Relaxed crystal structures

NaV3O8 (P21/m), relaxed in HSE06:
{"group": "P2_1/m", "cell": {"a": 7.375, "b": 3.558, "c": 12.134, "beta": 107.72}, "sites": [["Na", "2e", 0.168, 0.25, 0.1744], ["V", "2e", 0.6802, 0.25, 0.0426], ["V", "2e", 0.7307, 0.25, 0.3151], ["V", "2e", 0.8959, 0.25, 0.5839], ["O", "2e", 0.0376, 0.25, 0.4258], ["O", "2e", 0.1877, 0.25, 0.6708], ["O", "2e", 0.4021, 0.25, 0.9607], ["O", "2e", 0.5166, 0.25, 0.2383], ["O", "2e", 0.702, 0.25, 0.4591], ["O", "2e", 0.8086, 0.25, 0.688], ["O", "2e", 0.8061, 0.25, 0.956], ["O", "2e", 0.834, 0.25, 0.1776]]}

LiPa3O8 (Pm-3m), relaxed in HSE06:
{"group": "Pm-3m", "cell": {"a": 5.294}, "sites": [["Li", "1a", 0, 0, 0], ["Pa", "3c", 0, 0.5, 0.5], ["O", "8g", 0.2577, 0.2577, 0.2577]]}

TlAs3O8 (P-3), relaxed in HSE06:
{"group": "P-3", "cell": {"a": 4.796, "c": 9.142}, "sites": [["Tl", "1a", 0, 0, 0], ["As", "1b", 0, 0, 0.5], ["As", "2d", "1/3", "2/3", 0.3168], ["O", "2d", "1/3", "2/3", 0.1387], ["O", "6g", 0.0214, 0.3152, 0.3828]]}

TlAs3O8 (C2/c), relaxed in HSE06:
{"group": "C2/c", "cell": {"a": 8.429, "b": 11.836, "c": 7.581, "beta": 112.06}, "sites": [["Tl", "4e", 0, 0.6017, 0.25], ["As", "4e", 0, 0.934, 0.25], ["As", "8f", 0.1229, 0.173, 0.4277], ["O", "8f", 0.895, 0.1755, 0.3197], ["O", "8f", 0.1483, 0.3243, 0.4741], ["O", "8f", 0.141, 0.0124, 0.4253], ["O", "8f", 0.1116, 0.156, 0.6685]]}

CsAs3O8 (C2/c), relaxed in HSE06:
{"group": "C2/c", "cell": {"a": 8.592, "b": 11.724, "c": 7.623, "beta": 112.54}, "sites": [["Cs", "4e", 0, 0.0765, 0.25], ["As", "4e", 0, 0.4316, 0.25], ["As", "8f", 0.1219, 0.3261, 0.9274], ["O", "8f", 0.1022, 0.3232, 0.6803], ["O", "8f", 0.1109, 0.3428, 0.1681], ["O", "8f", 0.139, 0.4884, 0.9245], ["O", "8f", 0.1524, 0.1737, 0.9721]]}

RbAs3O8 (C2/c), relaxed in HSE06:
{"group": "C2/c", "cell": {"a": 8.441, "b": 11.767, "c": 7.61, "beta": 112.45}, "sites": [["Rb", "4e", 0, 0.5916, 0.25], ["As", "4e", 0, 0.9326, 0.25], ["As", "8f", 0.1227, 0.1729, 0.428], ["O", "8f", 0.8949, 0.1747, 0.3188], ["O", "8f", 0.1484, 0.3252, 0.4719], ["O", "8f", 0.1418, 0.0112, 0.4259], ["O", "8f", 0.1118, 0.1568, 0.6683]]}

TlV3O8 (P21/m), relaxed in HSE06:
{"group": "P2_1/m", "cell": {"a": 5.051, "b": 8.646, "c": 8.171, "beta": 101.03}, "sites": [["Tl", "2e", 0.0068, 0.25, 0.4584], ["V", "2e", 0.0857, 0.25, 0.9458], ["V", "4f", 0.4532, 0.5594, 0.1749], ["O", "2e", 0.3998, 0.25, 0.7597], ["O", "2e", 0.939, 0.25, 0.0979], ["O", "4f", 0.1338, 0.6066, 0.2011], ["O", "4f", 0.3309, 0.091, 0.9984], ["O", "4f", 0.4117, 0.5487, 0.6761]]}

LiPa3O8 (I4/mmm), relaxed in HSE06:
{"group": "I4/mmm", "cell": {"a": 5.301, "c": 10.586}, "sites": [["Li", "2a", 0, 0, 0], ["Pa", "2b", 0, 0, 0.5], ["Pa", "4d", 0, 0.5, 0.25], ["O", "16m", 0.2586, 0.2586, 0.1291]]}

LiPa3O8 (C2), relaxed in HSE06:
{"group": "C2", "cell": {"a": 12.267, "b": 3.824, "c": 6.629, "beta": 100.47}, "sites": [["Li", "2a", 0, 0, 0], ["Pa", "2b", 0, 0.3784, 0.5], ["Pa", "4c", 0.2431, 0.3813, 0.2411], ["O", "4c", 0.0662, 0.364, 0.2223], ["O", "4c", 0.076, 0.8799, 0.6584], ["O", "4c", 0.1932, 0.8833, 0.0578], ["O", "4c", 0.1987, 0.3817, 0.5738]]}

LiPa3O8 (C2), relaxed in r2SCAN:
{"group": "C2", "cell": {"a": 12.325, "b": 3.84, "c": 6.659, "beta": 100.67}, "sites": [["Li", "2a", 0, 0, 0], ["Pa", "2b", 0, 0.3912, 0.5], ["Pa", "4c", 0.2426, 0.3938, 0.2408], ["O", "4c", 0.0653, 0.3777, 0.2206], ["O", "4c", 0.0759, 0.8925, 0.6589], ["O", "4c", 0.1924, 0.8956, 0.0571], ["O", "4c", 0.1987, 0.3942, 0.5735]]}
